Relaxed surfaces of TiV2N3 (P-3m1)

Miller indices refer to the conventional cell with roughly a = 3.0 Å, c = 7.2 Å. A slab's termination, or an adsorbate's site, needn't be the most stable one. Unless it was free, the lattice is the bulk crystal's, which may come from another functional.

A (01-12) slab (18 N, 6 Ti and 12 V atoms, net moment 1 μB), relaxed in r2SCAN with the first 12 atoms held:
36
Lattice="2.944 0 0 0 8.8321 0 0 0 25.3736" pbc="T T F"
N 0 2.887 11.629
V 1.472 4.342 11.58
N 0 5.825 11.597
Ti 1.472 7.303 11.629
V 1.472 1.432 11.679
N 0 8.78 11.662
N 1.472 4.347 13.744
V 0 5.802 13.694
N 1.472 7.286 13.712
Ti 0 8.763 13.744
N 1.472 1.409 13.777
V 0 2.892 13.794
N 0 2.9 7.279
N 0 0.004 7.399
N 0 5.856 7.4
V 1.472 1.476 7.532
Ti 1.472 4.346 7.487
V 1.472 7.405 7.564
V 0 2.886 9.449
N 1.472 1.421 9.51
N 1.472 4.362 9.457
Ti 0 5.856 9.515
N 1.472 7.319 9.554
V 0 8.787 9.558
V 1.472 7.279 15.816
N 0 8.747 15.819
Ti 1.472 1.378 15.859
N 0 2.872 15.917
V 1.472 4.348 15.924
N 0 5.813 15.864
V 0 5.758 17.842
V 0 8.661 17.81
Ti 0 2.888 17.887
N 1.472 1.378 17.973
N 1.472 7.23 17.975
N 1.472 4.334 18.094

A (01-13) slab (36 N, 12 Ti and 24 V atoms, net moment 1.4 μB), relaxed in r2SCAN with the first 26 atoms held:
72
Lattice="5.9237 0 0 1.6395 10.6057 0 0 0 25.2033" pbc="T T F"
V 1.636 7.719 10.851
V 4.598 7.719 10.851
N 3.05 6.233 11.136
N 6.012 6.233 11.136
V 1.502 4.748 11.421
V 4.464 4.748 11.421
N 2.977 3.298 11.72
N 5.939 3.298 11.72
Ti 1.499 1.861 12.011
Ti 4.461 1.861 12.011
N 2.982 0.424 12.303
N 5.944 0.424 12.303
V 3.135 9.579 12.602
V 6.097 9.579 12.602
N 1.587 8.094 12.887
N 4.549 8.094 12.887
V 3.001 6.608 13.172
V 5.962 6.608 13.172
N 1.514 5.158 13.47
N 4.476 5.158 13.47
Ti 2.997 3.721 13.762
Ti 5.959 3.721 13.762
N 1.519 2.284 14.054
N 4.481 2.284 14.054
V 2.994 0.834 14.352
V 5.956 0.834 14.352
V 1.503 3.464 7.623
N 2.924 2.348 7.661
N 6.015 2.358 7.698
V 1.496 0.9 8.139
V 4.443 1.091 8.058
N 1.615 10.134 8.182
N 4.6 10.135 8.19
Ti 3.089 8.725 8.613
Ti 6.054 8.739 8.604
N 4.586 7.308 8.713
N 1.612 7.273 8.763
V 3.169 5.989 9.229
N 1.507 4.392 9.257
N 4.493 4.474 9.339
V 5.969 5.946 9.256
V 3.074 2.961 9.685
V 5.779 3.012 9.672
N 4.441 1.449 9.989
N 1.479 1.457 9.999
Ti 0.005 -0.001 10.27
Ti 4.606 10.599 10.268
N 3.119 9.157 10.547
N 6.084 9.152 10.54
N 6.067 9.941 14.612
N 3.104 9.957 14.622
V 1.581 8.449 14.886
V 4.489 8.45 14.877
N 3.036 6.992 15.243
N 5.991 7.024 15.214
Ti 1.6 5.498 15.565
Ti 4.48 5.491 15.587
N 3.02 4.054 15.816
V 1.514 2.525 16.011
V 4.434 2.54 15.984
N 5.986 4.077 15.972
N 5.879 1.188 16.442
N 2.934 1.202 16.45
V 3.017 10.34 16.502
V 6.013 10.391 16.464
N 1.602 8.987 16.972
N 4.531 8.999 16.975
Ti 6.029 7.656 17.079
Ti 3.072 7.449 17.158
N 1.498 6.174 17.579
N 4.608 6.177 17.58
V 6.022 5.007 17.711

A (01-11) slab (30 N, 10 Ti and 20 V atoms, net moment 3.2 μB), relaxed in r2SCAN with the first 22 atoms held:
60
Lattice="5.9237 0 0 -1.3579 7.7235 0 0 0 26.719" pbc="T T F"
V 0.173 7.477 11.375
V 3.135 7.477 11.375
N 0.056 1.182 11.766
N 3.018 1.182 11.766
Ti 1.534 2.595 12.158
Ti 4.496 2.595 12.158
N 0.051 4.008 12.549
N 3.013 4.008 12.549
V 1.537 5.436 12.94
V 4.499 5.436 12.94
N 0.124 6.889 13.36
N 3.086 6.889 13.36
V 0.068 0.619 13.779
V 3.03 0.619 13.779
N 1.555 2.047 14.17
N 4.516 2.047 14.17
Ti 0.071 3.46 14.561
Ti 3.033 3.46 14.561
N 1.55 4.873 14.953
N 4.511 4.873 14.953
V 0.074 6.301 15.344
V 3.036 6.301 15.344
Ti 1.498 1.333 7.444
N 0.107 2.516 7.783
N 2.933 2.502 7.778
V 4.511 3.7 8.307
V 1.583 3.916 8.422
N 0.137 5.206 8.528
N 3.103 5.209 8.485
V 1.682 6.489 9.131
V 4.576 6.46 9.068
N 1.527 0.291 9.162
N 4.472 0.24 9.347
Ti -0.023 1.632 9.73
Ti 3.048 1.654 9.717
N 1.536 3.136 10.188
N 4.493 3.126 10.152
V 0.074 4.566 10.542
V 3.032 4.564 10.544
N 1.589 6.026 10.967
N 4.561 6.019 10.957
N 0.006 0.035 15.762
N 2.978 0.029 15.752
V 1.535 1.49 16.175
V 4.493 1.489 16.177
N 3.032 2.919 16.531
N 0.074 2.929 16.567
Ti 1.519 4.4 17.002
Ti 4.59 4.423 16.989
N 0.095 5.815 17.372
N 3.041 5.764 17.557
V 1.527 7.289 17.588
V 4.557 7.318 17.651
N 1.464 0.846 18.234
N 4.43 0.848 18.191
V 2.984 2.138 18.297
V 0.056 2.355 18.412
N 4.46 3.539 18.936
N 1.635 3.553 18.941
Ti 3.069 4.722 19.275
